Relaxed surfaces of TlInSi4Nb12C6 (P-6)

Miller indices refer to the conventional cell with roughly a = 5.6 Å, c = 13.2 Å. A slab's termination, or an adsorbate's site, needn't be the most stable one. Unless it was free, the lattice is the bulk crystal's, which may come from another functional.

A (11-20) slab (24 C, 4 In, 48 Nb, 16 Si and 4 Tl atoms), relaxed in r2SCAN with the first 48 atoms held:
96
Lattice="9.6614 0 0 0 13.0401 0 0 0 26.8659" pbc="T T F"
Tl 0 0 11.109
In 3.22 0 11.109
Si 6.441 0 11.109
Nb 0 4.618 11.109
Nb 3.22 4.62 11.109
Nb 6.441 4.649 11.109
Nb 0 8.422 11.109
Nb 3.22 8.42 11.109
Nb 6.441 8.391 11.109
C 1.61 3.419 12.018
C 4.813 3.419 12.049
C 8.069 3.419 12.048
C 1.61 9.621 12.018
C 4.813 9.621 12.049
C 8.069 9.621 12.048
Nb 6.447 2.258 12.909
Nb 6.447 10.782 12.909
Nb 0.049 2.258 13.003
Nb 3.166 2.258 12.993
Si 0 6.52 12.968
Si 3.221 6.52 12.968
Si 6.441 6.52 12.969
Nb 0.049 10.782 13.003
Nb 3.166 10.782 12.993
Si 1.61 0 13.898
Tl 4.831 0 13.898
In 8.051 0 13.898
Nb 1.61 4.649 13.898
Nb 4.831 4.618 13.898
Nb 8.051 4.62 13.898
Nb 1.61 8.391 13.898
Nb 4.831 8.422 13.898
Nb 8.051 8.42 13.898
C 3.238 3.419 14.837
C 6.441 3.419 14.807
C 9.644 3.419 14.838
C 3.238 9.621 14.837
C 6.441 9.621 14.807
C 9.644 9.621 14.838
Nb 1.616 2.258 15.698
Nb 1.616 10.782 15.698
Nb 4.879 2.258 15.792
Nb 7.997 2.258 15.782
Si 1.61 6.52 15.758
Si 4.831 6.52 15.757
Si 8.051 6.52 15.757
Nb 4.879 10.782 15.792
Nb 7.997 10.782 15.782
Si 3.5 6.52 7.623
Si 6.164 6.52 7.622
Si 9.643 6.52 7.634
Nb 4.836 4.445 8.481
Nb 8.025 4.644 8.483
Nb 1.638 4.674 8.471
Nb 1.638 8.366 8.471
Nb 8.025 8.396 8.483
Nb 4.836 8.595 8.481
C 3.213 3.287 9.218
C 6.464 3.28 9.208
C 9.645 3.369 9.183
C 9.645 9.672 9.183
C 3.213 9.753 9.218
C 6.464 9.76 9.208
Si 4.835 6.52 10.038
Nb 1.596 2.328 10.186
Nb 8.033 2.276 10.237
Si 1.607 6.52 10.186
Si 8.057 6.52 10.177
Nb 1.596 10.713 10.186
Nb 8.033 10.764 10.237
Nb 4.869 2.222 10.283
Nb 4.869 10.818 10.283
In 3.242 0 16.605
Tl 9.63 0 16.611
Si 6.426 0 16.683
Nb 3.234 4.553 16.671
Nb 6.44 4.566 16.682
Nb 9.65 4.554 16.667
Nb 3.234 8.487 16.671
Nb 6.44 8.474 16.682
Nb 9.65 8.486 16.667
C 4.828 3.439 17.706
C 8.053 3.445 17.704
C 1.614 3.478 17.679
C 1.614 9.563 17.679
C 4.828 9.602 17.706
C 8.053 9.595 17.704
Nb 6.449 2.103 18.275
Nb 6.449 10.937 18.275
Nb 0.057 2.201 18.358
Nb 3.158 2.183 18.354
Nb 0.057 10.84 18.358
Nb 3.158 10.857 18.354
Si 1.594 0 19.196
Tl 4.772 0 19.638
In 8.147 0 19.59

A (11-21) slab (24 C, 4 In, 48 Nb, 16 Si and 4 Tl atoms), relaxed in r2SCAN with the first 39 atoms held:
96
Lattice="9.6614 0 0 4.8307 13.335 0 0 0 26.6148" pbc="T T F"
C 1.61 1.987 11.267
C 4.813 1.98 11.297
C 8.069 1.98 11.297
Nb 6.441 7.039 11.418
Nb 3.22 7.067 11.424
Nb 9.661 7.069 11.425
Nb 6.447 0.665 11.895
Nb 3.166 0.648 11.978
Nb 9.71 0.645 11.987
Si 6.441 11.585 12.39
Tl 9.661 11.585 12.39
In 12.882 11.585 12.39
C 4.813 8.045 12.595
C 8.069 8.045 12.594
C 11.271 8.052 12.565
Si 3.221 4.82 12.845
Si 6.441 4.82 12.845
Si 9.661 4.82 12.845
Nb 1.61 2.796 13.363
Nb 4.831 2.766 13.356
Nb 8.051 2.768 13.357
Nb 6.447 9 13.678
Nb 9.71 8.981 13.77
Nb 12.827 8.983 13.76
C 3.238 1.397 14.024
C 6.441 1.403 13.995
C 9.644 1.397 14.025
Nb 11.272 6.456 14.145
Nb 4.831 6.486 14.152
Nb 8.051 6.484 14.151
Nb 1.616 0.082 14.623
Nb 4.879 0.062 14.715
Nb 7.997 0.064 14.705
Tl 4.831 11.002 15.118
In 8.051 11.002 15.118
Si 11.272 11.002 15.118
C 3.238 7.462 15.321
C 6.441 7.468 15.292
C 9.644 7.462 15.322
Si 3.258 5.943 7.545
Si 6.447 5.945 7.527
Si 9.628 5.944 7.543
Nb 1.612 3.932 8.062
Nb 4.836 3.904 8.055
Nb 8.055 3.9 8.057
C 3.22 2.513 8.501
C 6.446 2.519 8.518
C 9.67 2.509 8.501
Nb 4.839 7.622 8.823
Nb 8.046 7.623 8.823
Nb 11.271 7.582 8.811
Nb 1.621 1.292 9.262
Nb 4.857 1.258 9.291
Nb 8.027 1.254 9.29
Tl 4.738 12.009 9.41
In 8.259 12.052 9.484
Si 11.267 12.399 9.661
C 3.226 8.686 9.797
C 6.442 8.689 9.801
C 9.658 8.689 9.794
Si 4.828 5.417 10.097
Si 8.057 5.416 10.096
Si 11.271 5.416 10.109
Nb 3.221 3.383 10.665
Nb 6.442 3.404 10.663
Nb 9.661 3.379 10.664
Nb 11.276 9.566 10.905
Nb 4.865 9.544 11.009
Nb 8.012 9.547 10.999
Si 1.605 4.22 15.688
Si 4.897 4.226 15.705
Si 7.99 4.226 15.708
Nb 3.247 2.14 16.048
Nb 9.638 2.137 16.046
Nb 6.443 2.102 16.069
Nb 11.277 8.542 16.418
Nb 4.875 8.466 16.46
Nb 8.011 8.479 16.459
C 4.844 0.819 16.836
C 8.042 0.817 16.837
C 1.616 0.908 16.828
Nb 3.223 5.98 16.824
Nb 9.654 5.985 16.828
Nb 6.444 6.034 16.918
Nb 11.278 12.707 17.107
Nb 4.885 12.875 17.219
Nb 8.005 12.868 17.213
Si 6.444 10.686 17.826
C 11.269 6.867 18.031
C 4.797 6.89 18.096
C 8.073 6.906 18.102
In 13.131 10.579 18.388
Tl 9.489 10.629 18.502
Nb 6.418 8.3 18.748
Nb 3.201 7.832 18.969
Nb 9.678 7.846 18.964
